Relaxed crystal structures

InSn2Sb (Pmmn), relaxed in r2SCAN+rVV10:
{"group": "Pmmn", "origin": 2, "cell": {"a": 9.26, "b": 4.609, "c": 6.554}, "sites": [["In", "2a", 0.25, 0.25, 0.3894], ["Sb", "2b", 0.25, 0.75, 0.6424], ["Sn", "4f", 0.0093, 0.25, 0.1251]]}

BaIn2BiSb (R-3m), relaxed in r2SCAN+rVV10:
{"group": "R-3m", "cell": {"a": 4.679, "c": 57.505}, "sites": [["Ba", "3a", 0, 0, 0], ["Ba", "3b", 0, 0, 0.5], ["In", "6c", 0, 0, 0.2753], ["In", "6c", 0, 0, 0.2269], ["Sb", "6c", 0, 0, 0.3719], ["Bi", "6c", 0, 0, 0.1273]]}

BaIn2BiSb (P2/m), relaxed in r2SCAN+rVV10:
{"group": "P2/m", "cell": {"a": 10.851, "b": 4.67, "c": 14.273, "beta": 94.91}, "sites": [["Ba", "1d", 0.5, 0, 0], ["Ba", "1c", 0, 0, 0.5], ["Ba", "2n", 0.7079, 0.5, 0.2713], ["In", "2m", 0.8984, 0, 0.0546], ["In", "2n", 0.1054, 0.5, 0.2825], ["In", "2n", 0.6947, 0.5, 0.8258], ["In", "2m", 0.3927, 0, 0.4376], ["Sb", "2m", 0.9466, 0, 0.257], ["Sb", "2n", 0.739, 0.5, 0.027], ["Bi", "2n", 0.2364, 0.5, 0.4751], ["Bi", "2m", 0.5409, 0, 0.7594]]}

BaIn2BiSb (P2/m), relaxed in r2SCAN+rVV10:
{"group": "P2/m", "cell": {"a": 9.103, "b": 4.673, "c": 8.801, "beta": 105.83}, "sites": [["Ba", "1f", 0, 0.5, 0.5], ["Ba", "1g", 0.5, 0, 0.5], ["In", "2m", 0.9453, 0, 0.8382], ["In", "2n", 0.3412, 0.5, 0.963], ["Bi", "2m", 0.2387, 0, 0.7512], ["Sb", "2n", 0.7506, 0.5, 0.7443]]}

BaIn2BiSb (Pnma), relaxed in r2SCAN+rVV10:
{"group": "Pnma", "cell": {"a": 20.213, "b": 4.649, "c": 7.234}, "sites": [["Ba", "4c", 0.1198, 0.25, 0.2133], ["In", "4c", 0.294, 0.25, 0.0531], ["In", "4c", 0.435, 0.25, 0.0697], ["Bi", "4c", 0.0216, 0.25, 0.7864], ["Sb", "4c", 0.2826, 0.25, 0.4485]]}
